Relaxed surfaces of ThSrAsP (I41md)

Miller indices refer to the conventional cell with roughly a = 6.0 Å, c = 12.3 Å. A slab's termination, or an adsorbate's site, needn't be the most stable one. Unless it was free, the lattice is the bulk crystal's, which may come from another functional.

A (100) slab (8 As, 8 P, 8 Sr and 8 Th atoms), relaxed in r2SCAN+rVV10:
32
Lattice="6.0459 0 0 0 12.2756 0 0 0 24.6888" pbc="T T F"
As 0 2.952 7.673
Sr 0 6.223 7.727
Sr 3.023 9.29 7.723
P 3.023 0.205 7.777
As 3.023 5.991 7.84
P 0 9.476 7.941
Th 0 0.013 7.976
Th 3.023 3.067 8.002
Sr 0 3.178 10.82
P 3.023 3.264 10.828
Th 3.023 6.183 10.771
P 0 6.336 10.794
As 3.023 9.122 10.816
Th 0 9.196 10.789
Sr 3.023 0.058 10.863
As 0 12.203 10.859
As 3.023 6.065 13.83
Sr 0 6.195 13.826
Th 0 0.045 13.917
P 3.023 0.198 13.895
As 0 2.984 13.873
Th 3.023 3.058 13.9
Sr 3.023 9.316 13.869
P 0 9.402 13.861
P 3.023 3.338 16.748
Th 3.023 6.151 16.713
Th 0 9.205 16.687
As 0 12.129 16.849
P 0 6.342 16.912
Sr 3.023 0.085 16.961
Sr 0 3.153 16.966
As 3.023 9.09 17.016

A (001) slab (6 As, 6 P, 6 Sr and 6 Th atoms), relaxed in r2SCAN+rVV10 with the first 8 atoms held:
24
Lattice="6.0459 0 0 0 6.0459 0 0 0 31.2747" pbc="T T F"
As 3.023 3.023 13.948
Th 3.023 0 14.058
Sr 0 3.023 14.137
P 0 0 14.258
As 3.023 0 17.017
Th 0 0 17.127
Sr 3.023 3.023 17.206
P 0 3.023 17.327
As 0 0 7.75
Sr 3.023 0 7.997
Th 0 3.023 8.027
P 3.023 3.023 8.154
As 0 3.023 10.87
Sr 0 0 11.041
Th 3.023 3.023 10.995
P 3.023 0 11.192
As 0 0 20.069
Th 0 3.023 20.198
Sr 3.023 0 20.304
P 3.023 3.023 20.405
As 0 3.023 23.149
Th 3.023 3.023 23.174
Sr 0 0 23.348
P 3.023 0 23.417

A (101) slab (6 As, 6 P, 6 Sr and 6 Th atoms), relaxed in r2SCAN+rVV10 with the first 8 atoms held:
24
Lattice="6.0459 0 0 -3.0229 6.8418 0 0 0 30.5353" pbc="T T F"
Sr 3.023 5.667 13.234
P 0 5.776 13.287
Th 3.023 1.508 14.555
P 0 1.687 14.643
As 3.023 4.162 15.862
Th 0 4.261 15.911
As 3.023 0.074 17.218
Sr 0 0.243 17.302
Sr 0 1.668 7.805
P 3.023 1.64 8.034
P 0 4.323 9.162
Th 3.023 4.065 9.306
Th 3.023 0.05 10.39
As 3.023 6.823 10.35
As 3.023 2.737 11.833
Sr 0 2.903 11.886
Sr 3.023 3.018 18.67
P 0 3.126 18.665
Th 0 5.745 20.084
P 3.023 5.882 20.135
Th 0 1.743 21.113
As 3.023 1.501 21.404
As 0 4.198 22.548
Sr 3.023 4.261 22.708
